Relaxed surfaces of Zr2ReIn (Fm-3m)

Miller indices refer to the conventional cell with roughly a = 6.8 Å. A slab's termination, or an adsorbate's site, needn't be the most stable one. Unless it was free, the lattice is the bulk crystal's, which may come from another functional.

A (100) slab (10 In, 10 Re and 20 Zr atoms), relaxed in r2SCAN:
40
Lattice="6.8169 0 0 0 6.8169 0 0 0 32.0422" pbc="T T F"
Zr 1.362 1.908 8.007
Zr 2.066 5.316 8.007
In 4.23 0.803 8.183
In 6.015 4.211 8.183
Re 3.281 3.376 9.35
Re 0.147 6.784 9.35
Zr 5.553 2.093 10.583
Zr 4.692 5.501 10.583
Zr 2.051 1.317 10.874
Zr 1.377 4.726 10.874
In 3.561 3.407 12.468
In 6.683 6.816 12.468
Re 6.789 3.36 12.763
Re 3.455 6.768 12.763
Zr 1.741 1.666 14.238
Zr 1.687 5.074 14.238
Zr 5.147 1.719 14.31
Zr 5.098 5.128 14.31
In 0.063 3.392 16.003
Re 3.409 3.392 16.003
Re 0.019 6.8 16.003
In 3.364 6.8 16.003
Zr 5.098 1.655 17.697
Zr 5.147 5.064 17.697
Zr 1.687 1.709 17.769
Zr 1.741 5.118 17.769
Re 3.455 0.015 19.244
Re 6.789 3.423 19.244
In 3.561 3.376 19.538
In 6.683 6.785 19.538
Zr 1.377 2.058 21.132
Zr 2.051 5.466 21.132
Zr 4.692 1.282 21.424
Zr 5.553 4.691 21.424
Re 3.281 3.408 22.657
Re 0.147 6.816 22.657
In 6.015 2.572 23.824
In 4.23 5.981 23.824
Zr 2.066 1.467 24
Zr 1.362 4.876 24

A (100) slab (5 In, 5 Re and 10 Zr atoms), relaxed in r2SCAN with the first 8 atoms held:
20
Lattice="4.8203 0 0 0 4.8203 0 0 0 30.338" pbc="T T F"
Re 0 0 12.613
In 2.41 2.41 12.613
Zr 2.41 0 14.317
Zr 0 2.41 14.317
In 0 0 16.021
Re 2.41 2.41 16.021
Zr 2.41 0 17.725
Zr 0 2.41 17.725
Zr 2.41 0 7.586
Zr 0 2.41 7.586
Re 2.41 2.41 9.136
In 0 0 9.219
Zr 2.41 0 10.907
Zr 0 2.41 10.907
Re 0 0 19.309
In 2.41 2.41 19.463
Zr 2.41 0 21.181
Zr 0 2.41 21.181
Re 2.41 2.41 22.484
In 0 0 23.034

A (110) slab (6 In, 6 Re and 12 Zr atoms), relaxed in r2SCAN:
24
Lattice="4.8203 0 0 0 6.8169 0 0 0 27.0507" pbc="T T F"
In 0 3.408 7.216
Zr 2.41 1.578 7.491
Zr 2.41 5.238 7.491
Re 0 0 7.791
Zr 0 1.74 9.858
Re 2.41 3.408 9.883
Zr 0 5.077 9.858
In 2.41 0 9.971
Zr 2.41 1.719 12.331
In 0 3.408 12.317
Zr 2.41 5.098 12.331
Re 0 0 12.352
In 2.41 0 14.734
Zr 0 1.689 14.72
Re 2.41 3.408 14.699
Zr 0 5.128 14.72
In 0 3.408 17.08
Re 0 0 17.167
Zr 2.41 1.669 17.193
Zr 2.41 5.148 17.193
Re 2.41 3.408 19.259
Zr 0 1.83 19.56
Zr 0 4.987 19.56
In 2.41 0 19.835

A (111) slab (8 In, 8 Re and 16 Zr atoms), relaxed in r2SCAN:
32
Lattice="4.8203 0 0 0 8.3489 0 0 0 30.7429" pbc="T T F"
In 0 2.824 7.473
Zr 2.41 1.239 8.457
Zr 0 5.691 8.519
Re 0 0.015 9.65
Re 2.41 4.154 9.586
Zr 2.41 6.928 10.272
Zr 0 2.8 10.414
In 2.41 1.346 11.376
In 0 5.602 11.434
Zr 0 0.007 12.434
Zr 2.41 4.166 12.387
Re 0 2.783 13.426
Re 2.41 6.953 13.436
Zr 2.41 1.379 14.365
Zr 0 5.577 14.39
In 2.41 4.16 15.341
In 0 0.014 15.402
Zr 0 2.795 16.378
Zr 2.41 6.946 16.353
Re 2.41 1.391 17.317
Re 0 5.57 17.307
Zr 2.41 4.168 18.309
Zr 0 0.008 18.355
In 2.41 6.921 19.309
In 0 2.829 19.367
Zr 2.41 1.375 20.328
Zr 0 5.596 20.47
Re 2.41 4.159 21.093
Re 0 0.021 21.157
Zr 2.41 6.832 22.224
Zr 0 2.935 22.286
In 2.41 1.351 23.269

A (331) slab (14 In, 14 Re and 28 Zr atoms), relaxed in r2SCAN:
56
Lattice="9.6405 0 0 2.4101 10.5055 0 0 0 25.9473" pbc="T T F"
In 4.83 3.181 7.464
Zr 2.29 1.645 8.008
Zr 7.395 1.674 8.014
Re 9.63 0.102 8.645
Re 4.786 0.195 8.622
Zr 4.855 9.01 8.647
Zr 9.606 9.026 8.641
In 2.382 7.188 8.747
In 7.255 7.159 8.738
Zr 9.637 5.403 9.387
Zr 4.819 5.521 9.402
Re 7.222 3.849 10.003
Re 2.425 3.862 9.995
Zr 9.651 2.319 10.22
Zr 4.812 2.253 10.286
In 2.392 0.592 10.714
In 7.248 0.624 10.711
Zr 2.401 9.371 10.983
Zr 7.235 9.391 10.983
Re 9.634 7.685 11.323
Re 4.824 7.717 11.354
Zr 2.402 6.092 11.683
Zr 7.237 6.098 11.675
In 4.819 4.512 12.214
In 9.64 4.501 12.233
Zr 2.414 2.821 12.599
Zr 7.226 2.828 12.612
Re 4.825 1.104 12.984
Re 9.636 1.107 12.963
Zr 4.816 9.896 13.348
Zr 9.645 9.889 13.335
In 2.411 8.205 13.733
In 7.231 8.217 13.715
Zr 4.828 6.625 14.264
Zr 9.634 6.619 14.273
Re 2.407 5 14.593
Re 7.237 5.032 14.625
Zr 4.829 3.346 14.964
Zr 9.636 3.326 14.964
In 2.428 1.619 15.234
In 7.213 1.588 15.236
Zr 7.22 10.399 15.728
Zr 2.418 10.464 15.661
Re 9.648 8.868 15.945
Re 4.806 8.855 15.953
Zr 2.412 7.197 16.545
Zr 7.234 7.315 16.56
In 4.848 5.529 17.2
In 9.616 5.558 17.209
Re 9.675 2.017 17.325
Re 4.83 2.11 17.302
Zr 2.376 3.707 17.3
Zr 7.265 3.691 17.307
Zr 7.066 0.538 17.934
Zr 2.531 0.567 17.94
In 2.4 9.536 18.483
